Relaxed surfaces of Ni2ScRuO6 (R3)

Miller indices refer to the conventional cell with roughly a = 5.1 Å, c = 13.8 Å. A slab's termination, or an adsorbate's site, needn't be the most stable one. Unless it was free, the lattice is the bulk crystal's, which may come from another functional.

A (0001) slab (6 Ni, 18 O, 3 Ru and 3 Sc atoms, net moment 3 μB), relaxed in r2SCAN+U with the first 10 atoms held:
30
Lattice="5.1158 0 0 -2.5579 4.4304 0 0 0 28.2616" pbc="T T F"
Ni 0 2.954 12.096
O 1.622 0.089 12.999
O 4.228 1.36 12.999
O 1.824 2.982 12.999
Ru 2.558 1.477 13.953
Ni 0 0 14.359
O 3.318 0.168 15.252
O 1.044 1.473 15.252
O 3.312 2.789 15.252
Sc 0 2.954 16.166
Ni 0 0 7.919
O -0.879 1.576 8.373
O 1.633 2.882 8.373
O -0.754 4.403 8.373
Ru 0 2.954 9.319
Ni 2.558 1.477 9.559
O 0.789 1.642 10.626
O -1.531 2.926 10.626
O 0.742 4.293 10.626
Sc 0 0 11.462
Ni 2.558 1.477 16.628
O 1.746 0.006 17.79
O 4.237 1.509 17.79
O 1.69 2.915 17.79
Ru 0 0 18.845
Ni 0 2.954 19.004
Sc 2.558 1.477 19.353
O 0.681 1.38 19.954
O -1.703 3.151 19.954
O 1.022 4.33 19.954

A (10-14) slab (8 Ni, 24 O, 4 Ru and 4 Sc atoms, net moment 6 μB), relaxed in r2SCAN+U with the first 18 atoms held:
40
Lattice="5.1158 0 0 0 7.5153 0 0 0 25.7439" pbc="T T F"
O 1.824 3.035 11.028
O 3.318 6.64 10.996
Ru 2.558 4.808 11.208
Sc 2.558 0.981 11.295
Ni 0 2.499 11.755
Ni 0 6.219 11.802
O 4.228 4.309 12.03
O 0.754 0.546 12.114
O 1.622 5.309 12.816
O 3.602 1.58 12.928
O 0.76 2.607 13.735
O 4.382 6.517 13.766
Ru 0 0.775 13.947
Sc 0 4.464 14.034
Ni 2.558 2.186 14.541
Ni 2.558 5.981 14.494
O 1.67 0.276 14.769
O 3.312 4.028 14.853
O 3.62 2.006 7.513
O 0.741 3.174 8.236
O 4.481 7.006 8.265
Ru 5.016 1.381 8.454
Sc 5.082 4.993 8.666
Ni 2.5 2.699 9.025
Ni 2.697 6.648 9.103
O 1.729 0.838 9.252
O 3.267 4.603 9.271
O 4.197 1.84 10.085
O 1.052 5.635 10.157
O 4.179 1.264 15.536
O 1.108 5.083 15.609
O 1.946 2.383 16.618
O 3.4 6.129 16.57
Sc 2.367 0.35 16.702
Ru 2.654 4.265 16.762
Ni 0.071 1.981 17.082
Ni 0.107 5.745 17.225
O 4.328 3.742 17.323
O 0.654 0.131 17.571
O 1.617 4.689 18.102

A (10-17) slab (12 Ni, 36 O, 6 Ru and 6 Sc atoms, net moment 6.5 μB), relaxed in r2SCAN+U with the first 24 atoms held:
60
Lattice="5.1158 0 0 -2.5579 11.3336 0 0 0 26.6037" pbc="T T F"
O -0.888 4.635 11.368
Sc 2.558 1.228 11.459
Ni 0 2.811 11.538
O 0.76 10.687 11.618
O 1.622 5.795 11.889
Ru 0 8.961 12.266
O 0.754 1.003 12.359
O -0.734 7.197 12.519
Ni 2.558 10.474 12.502
O 3.602 2.204 12.899
O 1.67 8.676 13.184
Sc 0 5.269 13.275
O 0.76 3.395 13.434
Ni 2.558 6.852 13.354
O -0.936 9.836 13.705
Ru 0 1.668 14.082
O 3.312 5.044 14.175
Ni 2.558 3.181 14.318
O 1.824 11.238 14.335
O 1.044 6.245 14.715
O 1.67 1.383 15
Sc 2.558 9.31 15.091
Ni 0 10.893 15.171
O 3.318 7.436 15.25
O 3.637 1.145 7.534
O 0.816 2.38 7.868
Ru -0.059 0.785 8.561
O 3.274 4.15 8.731
Ni 2.55 2.248 8.784
O 1.927 10.282 8.856
Sc 0.072 3.83 9.008
O 0.991 5.556 9.281
O 1.765 0.538 9.532
O 3.365 6.712 9.821
Sc 2.527 8.515 9.777
Ni 0.142 10.191 9.785
O 4.274 1.849 9.979
Ru 2.542 5.037 10.324
O 1.663 3.197 10.515
O 0.713 8.317 10.456
Ni -0.016 6.447 10.748
O -1.505 9.518 11.053
O 4.165 2.542 15.485
Ru 2.593 5.731 15.915
O 0.767 9.102 15.966
O 1.87 3.923 16.217
Ni 0.025 7.184 16.292
O -1.534 10.381 16.461
Ni 0.009 3.638 16.822
O -0.898 5.344 16.78
Sc 2.304 1.946 16.877
O 3.335 0.253 17.052
O 1.721 6.612 17.335
O 0.589 1.985 17.744
Ru -0.037 9.848 17.741
Ni 0.019 0.037 17.929
O -0.765 8.112 17.959
Ni 2.522 7.97 18.364
O 1.653 9.607 18.576
O -0.95 10.755 18.992
